Relaxed structures: Pnma BaCeO3(010) on I-42m Cu2ZnSiTe4(001)

1 cell of BaCeO3(010) on 1 of Cu2ZnSiTe4(001), with [001] along [100]; the film is strained by −4.1% and −4.5% in the plane and +4.4% along its normal. The learned potential PET-MAD placed the film on the substrate, for up to three pairs of terminations. DFT then relaxed up to 6 Å on each side of the interface, with the rest of the substrate held and the rest of the film rigid, and the same atoms of each slab alone.

The interface (10 Ba, 10 Ce, 8 Cu, 30 O, 4 Si, 16 Te and 4 Zn atoms), relaxed in r2SCAN+rVV10:
82
Lattice="5.952 0 0 0 5.952 0 0 0 60.48" pbc="T T F"
Cu 2.96 0.035 7.86
Te 4.754 1.608 7.996
Te 1.218 4.357 7.996
Zn 2.974 2.969 9.498
Si 5.948 5.951 9.57
Te 1.46 1.437 11.098
Te 4.487 4.514 11.095
Cu 2.976 0 12.525
Cu 0 2.976 12.525
Te 4.416 1.536 13.95
Te 1.536 4.416 13.95
Zn 0 0 15.486
Si 2.976 2.976 15.486
Te 1.536 1.536 17.022
Te 4.416 4.416 17.022
Cu 2.976 0 18.448
Cu 0 2.976 18.448
Te 4.512 1.44 19.873
Te 1.44 4.512 19.873
Si 0 0 21.409
Zn 2.976 2.976 21.409
Te 1.44 1.44 22.945
Te 4.512 4.512 22.945
Cu 2.976 0 24.37
Cu 0 2.976 24.37
Te 4.429 1.527 25.789
Te 1.524 4.424 25.785
Si 2.961 2.965 27.302
Zn 0.004 5.95 27.354
Te 1.632 1.483 28.864
Te 4.31 4.466 28.859
Cu 5.872 2.957 30.107
Ba 5.796 0.011 32.046
O 0.055 2.808 31.983
Ba 2.764 3.055 32.026
O 2.362 5.65 32.184
O 3.85 1.772 33.972
O 4.655 4.727 33.989
Ce 5.716 2.853 34.31
Ce 2.762 5.828 34.299
O 0.839 0.96 34.512
O 1.648 3.922 34.577
Ba 2.717 2.692 36.605
O 5.364 2.911 36.594
Ba 5.769 5.671 36.59
O 3.115 5.89 36.607
O 0.984 1.086 38.529
O 1.554 4.049 38.547
Ce 5.727 2.852 38.899
Ce 2.752 5.826 38.899
O 3.954 1.647 39.255
O 4.526 4.623 39.27
Ba 5.682 0.031 41.187
O 0.17 2.75 41.187
Ba 2.793 3.007 41.186
O 2.342 5.752 41.186
O 3.945 1.655 43.123
O 4.534 4.632 43.112
Ce 5.726 2.851 43.475
Ce 2.753 5.826 43.476
O 0.984 1.085 43.847
O 1.554 4.049 43.826
Ba 2.705 2.689 45.761
O 5.329 2.953 45.76
Ba 5.776 5.671 45.763
O 3.164 5.9 45.761
O 0.984 1.086 47.679
O 1.554 4.049 47.697
Ce 5.727 2.852 48.049
Ce 2.752 5.826 48.049
O 3.892 1.715 48.301
O 4.59 4.695 48.319
O 0.09 2.796 50.338
O 2.437 5.786 50.339
Ba 5.694 0.002 50.389
Ba 2.788 2.978 50.383
O 4.062 1.534 52.191
O 4.417 4.512 52.189
Ce 5.756 2.871 52.596
O 1.563 4.041 52.636
Ce 2.724 5.848 52.595
O 0.964 1.067 52.659

The strained slab of Pnma BaCeO3(010) alone (10 Ba, 10 Ce and 30 O atoms), relaxed in r2SCAN+rVV10:
50
Lattice="5.952 0 0 0 5.952 0 0 0 34.56" pbc="T T F"
Ba 5.807 0.025 7.031
O 0.09 2.715 7.024
Ba 2.673 3 7.033
O 2.438 5.693 7.024
O 4.668 4.745 8.948
O 3.811 1.769 8.952
Ce 5.711 2.836 9.219
Ce 2.768 5.811 9.219
O 0.839 0.914 9.42
O 1.689 3.889 9.418
Ba 2.717 2.688 11.52
O 5.381 2.901 11.522
Ba 5.76 5.667 11.518
O 3.098 5.865 11.522
O 0.984 1.078 13.453
O 1.554 4.04 13.471
Ce 5.727 2.844 13.823
Ce 2.752 5.818 13.823
O 3.954 1.639 14.179
O 4.526 4.615 14.194
Ba 5.682 0.022 16.111
O 0.17 2.741 16.111
Ba 2.793 2.999 16.11
O 2.342 5.744 16.11
O 3.945 1.647 18.047
O 4.534 4.624 18.036
Ce 5.726 2.843 18.399
Ce 2.753 5.818 18.4
O 0.984 1.077 18.771
O 1.554 4.041 18.75
Ba 2.705 2.681 20.685
O 5.329 2.945 20.684
Ba 5.776 5.663 20.687
O 3.164 5.892 20.685
O 0.984 1.078 22.603
O 1.554 4.04 22.622
Ce 5.727 2.844 22.973
Ce 2.752 5.818 22.973
O 3.892 1.707 23.225
O 4.59 4.687 23.243
O 0.09 2.788 25.262
Ba 2.788 2.97 25.307
O 2.437 5.778 25.263
Ba 5.694 5.946 25.313
O 4.062 1.526 27.115
O 4.417 4.504 27.113
Ce 5.756 2.863 27.52
Ce 2.724 5.84 27.519
O 0.964 1.059 27.583
O 1.563 4.033 27.56

The interface (10 Ba, 10 Ce, 8 Cu, 30 O, 4 Si, 16 Te and 4 Zn atoms), relaxed in r2SCAN+rVV10:
82
Lattice="5.952 0 0 0 5.952 0 0 0 60.48" pbc="T T F"
Cu 2.96 0.035 7.799
Te 4.754 1.608 7.935
Te 1.218 4.357 7.936
Zn 2.974 2.969 9.437
Si 5.948 5.951 9.509
Te 1.46 1.437 11.037
Te 4.487 4.514 11.034
Cu 2.976 0 12.464
Cu 0 2.976 12.464
Te 4.416 1.536 13.889
Te 1.536 4.416 13.889
Zn 0 0 15.425
Si 2.976 2.976 15.425
Te 1.536 1.536 16.962
Te 4.416 4.416 16.962
Cu 2.976 0 18.387
Cu 0 2.976 18.387
Te 4.512 1.44 19.812
Te 1.44 4.512 19.812
Si 0 0 21.348
Zn 2.976 2.976 21.348
Te 1.44 1.44 22.884
Te 4.512 4.512 22.884
Cu 2.976 0 24.31
Cu 0 2.976 24.31
Te 4.419 1.542 25.727
Te 1.525 4.415 25.721
Si 2.962 2.975 27.259
Zn 5.945 5.946 27.262
Te 1.635 1.435 28.785
Te 4.316 4.495 28.777
Cu 5.855 2.864 29.869
O 5.77 2.781 31.767
Ce 1.599 1.569 32.232
Ce 4.551 4.578 32.23
O 0.337 5.791 32.258
O 2.917 3.217 32.646
O 3.219 0.231 32.734
Ba 4.554 1.69 34.45
O 1.238 1.64 34.46
O 4.917 4.402 34.454
Ba 1.62 4.665 34.486
O 3.41 0.402 36.414
O 2.735 3.393 36.527
Ce 1.601 1.556 36.769
Ce 4.558 4.525 36.769
O 5.773 2.752 37.13
O 0.391 5.716 37.109
Ba 4.613 1.386 39.046
O 2.001 1.615 39.044
Ba 1.542 4.356 39.045
O 4.166 4.62 39.043
O 5.774 2.753 40.962
O 0.391 5.715 40.981
Ce 1.589 1.541 41.332
Ce 4.564 4.519 41.332
O 3.363 0.338 41.703
O 2.791 3.314 41.688
O 1.179 1.467 43.62
Ba 4.519 1.698 43.621
O 4.959 4.417 43.62
Ba 1.63 4.674 43.62
O 3.371 0.347 45.546
O 2.783 3.322 45.557
Ce 1.59 1.541 45.91
Ce 4.563 4.518 45.909
O 5.773 2.752 46.281
O 0.391 5.716 46.26
Ba 4.602 1.391 48.203
O 1.944 1.615 48.21
Ba 1.552 4.364 48.199
O 4.209 4.601 48.209
O 5.614 2.573 50.304
O 0.539 5.549 50.308
Ce 1.608 1.536 50.52
Ce 4.548 4.512 50.52
O 3.499 0.454 50.849
O 2.654 3.431 50.833
O 1.24 1.372 52.717
O 4.915 4.342 52.716
Ba 1.502 4.698 52.748
Ba 4.662 1.719 52.755

The strained slab of Pnma BaCeO3(010) alone (10 Ba, 10 Ce and 30 O atoms), relaxed in r2SCAN+rVV10:
50
Lattice="5.952 0 0 0 5.952 0 0 0 34.56" pbc="T T F"
O 5.74 2.751 6.897
O 0.395 5.728 6.915
Ce 1.55 1.58 7.061
Ce 4.586 4.555 7.061
O 3.248 0.258 7.434
O 2.886 3.234 7.433
O 1.246 1.53 9.274
Ba 4.522 1.696 9.262
O 4.889 4.492 9.273
Ba 1.615 4.673 9.268
O 3.403 0.409 11.281
O 2.732 3.383 11.296
Ce 1.59 1.554 11.599
Ce 4.545 4.532 11.598
O 0.38 5.722 11.936
O 5.762 2.757 11.957
Ba 4.603 1.391 13.873
O 1.99 1.621 13.871
Ba 1.531 4.361 13.871
O 4.155 4.625 13.87
O 5.763 2.758 15.789
O 0.381 5.721 15.807
Ce 1.579 1.546 16.159
Ce 4.553 4.524 16.159
O 3.352 0.343 16.53
O 2.781 3.319 16.515
O 1.168 1.472 18.447
Ba 4.509 1.703 18.448
O 4.949 4.422 18.447
Ba 1.619 4.679 18.447
O 3.36 0.352 20.373
O 2.772 3.327 20.383
Ce 1.579 1.546 20.736
Ce 4.552 4.523 20.736
O 5.762 2.757 21.107
O 0.38 5.722 21.087
Ba 4.591 1.396 23.029
O 1.933 1.621 23.037
Ba 1.541 4.369 23.026
O 4.198 4.606 23.036
O 5.603 2.579 25.131
O 0.528 5.554 25.134
Ce 1.598 1.541 25.347
Ce 4.537 4.518 25.347
O 3.488 0.46 25.676
O 2.643 3.436 25.66
O 1.23 1.377 27.544
O 4.904 4.347 27.543
Ba 4.652 1.725 27.582
Ba 1.491 4.703 27.575
